Relaxed structures from a DFT study of these cases:
- the reaction Co* + NMe3(g) → Co(NMe3)* at a top Co atom (originally bonded to 5 Cl) on CoCl2(10-14)
- the reaction Co(NMe3)* + 2 Cl* → Co vacancy + CoCl2(NMe3)(g) at a top Co atom (originally bonded to 5 Cl) on CoCl2(10-14)
- the reaction Co* + 2 Cl* → Co vacancy + CoCl2(g) at a top Co atom (originally bonded to 5 Cl) on CoCl2(10-14)
- the reaction Co* + 2 Cl* + NMe3(g) → Co vacancy + CoCl2(NMe3)(g) at a top Co atom (originally bonded to 5 Cl) on CoCl2(10-14)
- the etch reaction CoCl2(s) + NMe3(g) → CoCl2(NMe3)(g) of bulk CoCl2 (R-3m)
- a top Co atom (originally bonded to 5 Cl) carrying 1 NMe3 on CoCl2(10-14)

They can include metastable forms and reference structures, such as a clean host or a free molecule. Learned potentials proposed many of the starting structures, and made any amorphous part.

A slab (C3Cl48Co24H9N, net moment 72 μB), relaxed in r2SCAN+rVV10 with the first 18 atoms held:
85
Lattice="12.6963 0 0 4.9352 11.6979 0 0 0 27.5" pbc="T T F"
Cl 12.586 0.162 6.004
Cl 2.826 2.115 6
Cl 5.766 4.064 6.002
Cl 8.706 6.013 6.003
Cl 11.646 7.96 6.004
Cl 14.584 9.909 6.005
Cl 7.898 0.851 6.411
Cl 10.836 2.801 6.411
Cl 13.774 4.753 6.413
Cl 4.016 6.702 6.414
Cl 6.955 8.65 6.414
Cl 9.894 10.598 6.411
Co 10.335 0.365 6.519
Co 13.272 2.317 6.518
Co 3.514 4.268 6.518
Co 6.454 6.216 6.52
Co 9.395 8.165 6.52
Co 12.332 10.114 6.519
Co 7.797 1.002 8.828
Co 10.73 2.954 8.822
Co 13.666 4.919 8.822
Co 3.91 6.862 8.839
Co 6.843 8.815 8.823
Co 9.795 10.756 8.822
Cl 10.197 0.569 8.859
Cl 5.417 1.408 8.878
Cl 13.134 2.53 8.852
Cl 8.348 3.353 8.879
Cl 3.373 4.481 8.855
Cl 11.279 5.306 8.87
Cl 6.312 6.431 8.856
Cl 14.229 7.275 8.892
Cl 9.251 8.377 8.853
Cl 4.454 9.212 8.893
Cl 12.2 10.32 8.859
Cl 7.413 11.164 8.87
Cl 0.029 0.006 11.278
Cl 7.732 1.098 11.279
Co 5.358 1.505 11.322
Cl 2.959 1.951 11.294
Cl 10.664 3.049 11.272
Co 8.284 3.442 11.325
Cl 5.883 3.889 11.305
Cl 13.595 5.001 11.258
Co 11.213 5.396 11.312
Cl 8.802 5.828 11.295
Cl 3.851 6.95 11.288
Co 14.149 7.373 11.331
Cl 11.734 7.772 11.278
Cl 6.794 8.913 11.26
Co 4.394 9.324 11.332
Cl 9.732 10.855 11.272
Co 7.357 11.26 11.313
Cl 14.726 9.696 11.53
Co 12.58 0.221 13.6
Co 2.809 2.159 13.627
Co 5.748 4.09 13.64
Co 8.67 6.046 13.628
Co 11.595 7.988 13.601
Cl 5.251 1.668 13.745
Cl 8.174 3.605 13.747
Cl 11.076 5.541 13.737
Cl 13.977 7.347 13.746
Cl 4.482 9.475 13.748
Cl 7.274 11.444 13.739
Cl 10.343 0.361 14.108
Cl 13.256 2.372 14.147
Co 14.699 9.735 14.12
Cl 12.335 10.104 14.108
Cl 3.501 4.304 14.183
Cl 6.424 6.244 14.184
Cl 9.351 8.2 14.151
H 15.395 7.126 15.916
H 4.161 8.122 15.941
N 15.052 9.192 16.215
C 15.879 7.976 16.39
H 13.246 8.127 16.412
H 16.702 10.484 16.427
H 13.135 9.851 16.806
H 15.135 11.213 16.819
C 13.757 8.963 16.887
C 15.735 10.309 16.897
H 3.303 7.772 17.461
H 13.924 8.726 17.944
H 15.89 10.062 17.954

A slab (C3Cl48Co24H9N, net moment 72 μB), relaxed in r2SCAN+rVV10 with the first 18 atoms held:
85
Lattice="12.6963 0 0 4.9352 11.6979 0 0 0 27.5" pbc="T T F"
Cl 12.586 0.162 6.004
Cl 2.826 2.115 6
Cl 5.766 4.064 6.002
Cl 8.706 6.013 6.003
Cl 11.646 7.96 6.004
Cl 14.584 9.909 6.005
Cl 7.898 0.851 6.411
Cl 10.836 2.801 6.411
Cl 13.774 4.753 6.413
Cl 4.016 6.702 6.414
Cl 6.955 8.65 6.414
Cl 9.894 10.598 6.411
Co 10.335 0.365 6.519
Co 13.272 2.317 6.518
Co 3.514 4.268 6.518
Co 6.454 6.216 6.52
Co 9.395 8.165 6.52
Co 12.332 10.114 6.519
Co 7.796 1.005 8.825
Co 10.732 2.953 8.822
Co 13.665 4.92 8.821
Co 3.911 6.858 8.841
Co 6.842 8.817 8.821
Co 9.797 10.751 8.822
Cl 10.197 0.571 8.858
Cl 5.415 1.407 8.877
Cl 13.131 2.53 8.852
Cl 8.35 3.356 8.877
Cl 3.373 4.479 8.853
Cl 11.279 5.304 8.872
Cl 6.316 6.432 8.855
Cl 14.229 7.274 8.898
Cl 9.25 8.376 8.853
Cl 4.454 9.211 8.896
Cl 12.2 10.319 8.857
Cl 7.414 11.162 8.869
Cl 0.033 0.005 11.276
Cl 7.734 1.101 11.272
Co 5.362 1.499 11.321
Cl 2.963 1.949 11.293
Cl 10.662 3.047 11.271
Co 8.278 3.447 11.319
Cl 5.882 3.891 11.302
Cl 13.596 4.997 11.26
Co 11.215 5.392 11.315
Cl 8.805 5.829 11.295
Cl 3.856 6.945 11.288
Co 14.152 7.366 11.338
Cl 11.733 7.767 11.277
Cl 6.796 8.91 11.259
Co 4.395 9.321 11.334
Cl 9.735 10.85 11.268
Co 7.358 11.259 11.311
Cl 14.729 9.692 11.525
Co 12.576 0.219 13.6
Co 2.812 2.154 13.627
Co 5.755 4.09 13.64
Co 8.675 6.043 13.631
Co 11.601 7.992 13.602
Cl 5.258 1.665 13.737
Cl 8.175 3.604 13.742
Cl 11.079 5.534 13.731
Cl 7.279 11.439 13.732
Cl 13.972 7.352 13.752
Cl 4.481 9.478 13.752
Cl 10.339 0.367 14.097
Co 14.698 9.741 14.113
Cl 12.33 10.114 14.095
Cl 13.26 2.364 14.155
Cl 3.508 4.3 14.187
Cl 6.429 6.246 14.179
Cl 9.359 8.193 14.159
H 15.368 7.146 15.946
H 4.142 8.132 15.953
N 15.042 9.218 16.219
C 15.86 7.999 16.407
H 13.228 8.168 16.419
H 16.701 10.5 16.425
H 13.127 9.896 16.794
H 15.138 11.246 16.8
C 13.744 9.005 16.887
C 15.73 10.338 16.891
H 15.983 7.808 17.48
H 13.904 8.777 17.947
H 15.879 10.1 17.952

A molecule (C3Cl2CoH9N, net moment 3 μB), relaxed in r2SCAN+rVV10:
16
C3Cl2CoH9N
Co 1.596 -0.138 1.222
Cl 3.448 0.417 0.361
Cl 0.714 -0.831 3.048
N -0.023 0.005 -0.038
C -0.974 0.98 0.53
C -0.669 -1.317 -0.143
C 0.415 0.454 -1.373
H -1.285 0.644 1.516
H -1.848 1.079 -0.123
H -0.484 1.95 0.619
H -1.536 -1.261 -0.811
H 0.044 -2.036 -0.545
H -0.984 -1.641 0.846
H 0.908 1.42 -1.287
H 1.127 -0.262 -1.78
H -0.448 0.537 -2.043
